Relaxed structures: Pnma IrSi(101) on Pnma BiF3(010)

2 cells of IrSi(101) on 2 of BiF3(010), with [010] along [100]; the film is strained by +4.8% and +4.4% in the plane and −3.6% along its normal. The learned potential PET-MAD placed the film on the substrate, for up to three pairs of terminations. DFT then relaxed up to 6 Å on each side of the interface, with the rest of the substrate held and the rest of the film rigid, and the same atoms of each slab alone.

The interface (24 Bi, 72 F, 24 Ir and 24 Si atoms), relaxed in r2SCAN+rVV10:
144
Lattice="0 6.7806 0 -8.7388 0 0 0 0 48" pbc="T T F"
F -4.871 1.042 7.417
F -0.502 1.042 7.417
F -6.063 4.439 7.419
F -1.693 4.439 7.419
Bi -6.155 2.595 8.704
Bi -1.786 2.595 8.704
Bi -4.777 5.985 8.698
Bi -0.408 5.985 8.698
F -6.862 0.024 8.76
F -2.493 0.024 8.76
F -8.434 3.41 8.755
F -4.064 3.41 8.755
F -4.825 1.081 10.043
F -0.455 1.081 10.043
F -6.1 4.474 10.041
F -1.731 4.474 10.041
F -6.965 2.291 11.011
F -2.596 2.291 11.011
F -8.325 5.68 11.016
F -3.956 5.68 11.016
Bi -8.444 0.844 12.314
Bi -4.075 0.844 12.314
F -4.665 3.293 12.321
F -0.296 3.293 12.321
Bi -6.856 4.236 12.316
Bi -2.487 4.236 12.316
F -6.254 6.684 12.322
F -1.885 6.684 12.322
F -6.981 2.28 13.63
F -2.611 2.28 13.63
F -8.312 5.67 13.63
F -3.943 5.67 13.63
F -4.796 1.111 14.602
F -0.427 1.111 14.602
F -6.127 4.501 14.602
F -1.758 4.501 14.602
F -6.854 0.097 15.902
F -2.485 0.097 15.902
Bi -6.259 2.506 15.902
Bi -1.89 2.506 15.902
F -8.439 3.488 15.902
F -4.069 3.488 15.902
Bi -4.664 5.897 15.902
Bi -0.295 5.897 15.902
F -4.796 1.111 17.203
F -0.427 1.111 17.203
F -6.127 4.501 17.203
F -1.758 4.501 17.203
F -6.981 2.28 18.175
F -2.611 2.28 18.175
F -8.312 5.67 18.175
F -3.943 5.67 18.175
Bi -8.444 0.884 19.475
Bi -4.074 0.884 19.475
F -4.669 3.293 19.475
F -0.3 3.293 19.475
Bi -6.849 4.274 19.475
Bi -2.48 4.274 19.475
F -6.254 6.683 19.475
F -1.885 6.683 19.475
F -6.981 2.28 20.776
F -2.611 2.28 20.776
F -8.312 5.67 20.776
F -3.943 5.67 20.776
F -4.796 1.111 21.748
F -0.427 1.111 21.748
F -6.127 4.501 21.748
F -1.758 4.501 21.748
F -8.433 3.44 22.917
Bi -6.326 2.487 22.998
F -4.078 3.557 23.043
F -2.454 0.015 23.108
F -6.769 0.152 23.107
Bi -1.907 2.594 23.084
Bi -4.629 5.88 23.063
Bi -0.326 5.88 23.072
F -0.322 1.13 24.223
F -1.671 4.445 24.259
F -6.214 4.545 24.285
F -4.661 1.28 24.412
F -7.27 2.604 25.354
F -4.282 5.716 25.395
F -8.215 5.758 25.367
F -2.222 2.137 25.52
F -1.936 6.449 26.318
Bi -6.764 4.448 26.439
Bi -4.138 0.86 26.513
Bi -0.407 1.149 26.499
F -6.193 0.153 26.702
F -4.969 2.99 26.728
F -0.153 3.683 27.088
F -1.888 1.517 28.088
F -8.272 6.132 28.178
Bi -2.184 4.186 28.329
F -7.631 2.036 28.517
F -4.148 5.903 28.462
Si -7.992 2.947 29.843
Si -8.035 5.82 29.814
Si -4.177 5.887 30.22
Ir -6.19 4.37 30.447
Ir -6.072 0.464 30.503
Si -4.714 2.474 30.469
Ir -1.507 2.783 30.517
Ir -1.688 5.712 30.576
Ir -3.531 0.852 31.87
Ir -3.749 4.168 32.007
Si -1.126 0.866 32.054
Ir -7.908 2.348 32.085
Ir -8.089 6.058 32.165
Si -0.919 4.21 32.254
Si -6.012 0.789 32.76
Si -6.069 4.2 32.803
Si -4.058 2.481 33.633
Si -4.021 5.918 33.606
Si -0.293 2.476 34.23
Ir -2.14 0.878 34.323
Ir -2.117 4.108 34.306
Si -0.415 5.896 34.273
Ir -6.458 2.472 34.389
Ir -6.462 5.918 34.365
Ir -8.492 0.801 35.977
Ir -4.112 2.499 36.014
Ir -8.492 4.192 35.977
Ir -4.112 5.889 36.014
Si -5.836 0.807 36.116
Si -5.836 4.197 36.116
Si -2.14 0.795 36.711
Si -2.14 4.185 36.711
Si -0.157 2.495 37.629
Si -0.157 5.886 37.629
Ir -6.986 0.807 38.205
Ir -6.986 4.197 38.205
Si -5.158 2.49 38.258
Ir -2.601 2.492 38.338
Si -5.158 5.881 38.258
Ir -2.601 5.882 38.338
Ir -4.589 0.792 39.811
Ir -4.589 4.182 39.811
Si -2.074 0.796 40.031
Ir -0.16 2.497 39.967
Si -2.074 4.186 40.031
Ir -0.16 5.887 39.967
Si -7.002 0.776 40.526
Si -7.002 4.167 40.526

The strained slab of Pnma IrSi(101) alone (24 Ir and 24 Si atoms), relaxed in r2SCAN+rVV10:
48
Lattice="0 6.7806 0 -8.7388 0 0 0 0 24" pbc="T T F"
Si -8.661 0.791 6.818
Si -8.661 4.187 6.818
Si -4.465 2.49 7.004
Si -4.453 5.88 7.002
Ir -6.21 0.787 7.065
Ir -6.211 4.192 7.065
Ir -1.843 2.49 7.174
Ir -1.844 5.88 7.173
Ir -3.806 0.797 8.661
Ir -8.218 2.489 8.677
Ir -3.806 4.183 8.661
Ir -8.223 5.88 8.683
Si -1.335 0.795 8.843
Si -1.335 4.185 8.843
Si -6.229 0.794 9.372
Si -6.229 4.185 9.372
Si -4.262 2.49 10.301
Si -4.261 5.881 10.299
Si -0.524 2.487 10.874
Si -0.532 5.878 10.877
Ir -2.304 0.798 11.001
Ir -6.67 2.489 10.973
Ir -2.304 4.175 11.001
Ir -6.67 5.88 10.973
Ir -8.704 0.792 12.637
Ir -8.704 4.182 12.637
Ir -4.323 2.49 12.674
Ir -4.323 5.88 12.674
Si -6.047 0.797 12.776
Si -6.047 4.188 12.776
Si -2.351 0.786 13.37
Si -2.351 4.176 13.37
Si -0.369 2.486 14.288
Si -0.369 5.877 14.288
Ir -7.197 0.798 14.865
Si -5.369 2.481 14.918
Ir -7.197 4.188 14.865
Si -5.369 5.872 14.918
Ir -2.812 2.483 14.997
Ir -2.812 5.873 14.997
Ir -4.8 0.783 16.47
Ir -4.8 4.173 16.47
Ir -0.372 2.488 16.626
Ir -0.372 5.878 16.626
Si -2.285 0.787 16.69
Si -2.285 4.177 16.69
Si -7.214 0.767 17.186
Si -7.214 4.157 17.186
